Relaxed crystal structures

CsGeCl3 (R3m), relaxed in rev-vdW-DF2:
{"group": "R3m", "cell": {"a": 7.568, "c": 9.372}, "sites": [["Cs", "3a", 0, 0, 0], ["Ge", "3a", 0, 0, 0.4848], ["Cl", "9b", 0.1562, 0.3124, 0.3456]]}

RbGeCl3 (R3c), relaxed in rev-vdW-DF2:
{"group": "R3c", "cell": {"a": 7.61, "c": 17.624}, "sites": [["Rb", "6a", 0, 0, 0.262], ["Ge", "6a", 0, 0, 0.0153], ["Cl", "18b", 0.089, 0.3039, 0.0901]]}

LiGeCl3 (P63), relaxed in rev-vdW-DF2:
{"group": "P6_3", "cell": {"a": 6.554, "c": 6.229}, "sites": [["Li", "2a", 0, 0, 0.055], ["Ge", "2b", "1/3", "2/3", 0.0295], ["Cl", "6c", 0.2877, 0.3283, 0.8193]]}

GeCl2 (Fdd2), relaxed in rev-vdW-DF2:
{"group": "Fdd2", "cell": {"a": 10.739, "b": 12.937, "c": 4.684}, "sites": [["Ge", "8a", 0, 0, 0], ["Cl", "16b", 0.1447, 0.0592, 0.3456]]}

GeCl2 (P62), relaxed in rev-vdW-DF2:
{"group": "P6_2", "cell": {"a": 8.566, "c": 4.267}, "sites": [["Ge", "3b", 0.5, 0, 0], ["Cl", "6c", 0.4141, 0.1501, 0.3888]]}

NaGe2Cl5 (C2), relaxed in rev-vdW-DF2:
{"group": "C2", "cell": {"a": 11.67, "b": 4.25, "c": 8.786, "beta": 109.8}, "sites": [["Na", "2b", 0, 0.82, 0.5], ["Ge", "4c", 0.1598, 0.0404, 0.1949], ["Cl", "2a", 0, 0.3734, 0], ["Cl", "4c", 0.1211, 0.3127, 0.4123], ["Cl", "4c", 0.3197, 0.3669, 0.1909]]}

Ge3TeCl4 (C2), relaxed in rev-vdW-DF2:
{"group": "C2", "cell": {"a": 11.729, "b": 4.172, "c": 9.918, "beta": 112.27}, "sites": [["Ge", "2b", 0, 0.92, 0.5], ["Ge", "4c", 0.1488, 0.0751, 0.1935], ["Te", "2a", 0, 0.4886, 0], ["Cl", "4c", 0.1153, 0.3379, 0.4233], ["Cl", "4c", 0.3271, 0.4204, 0.2287]]}

LiGe2ICl4 (C2), relaxed in rev-vdW-DF2:
{"group": "C2", "cell": {"a": 11.671, "b": 4.148, "c": 9.397, "beta": 113.08}, "sites": [["Li", "2b", 0, 0.77, 0.5], ["Ge", "4c", 0.1774, -0.1427, 0.2499], ["I", "2a", 0, 0.2185, 0], ["Cl", "4c", 0.118, 0.1847, 0.4272], ["Cl", "4c", 0.3368, 0.195, 0.2416]]}
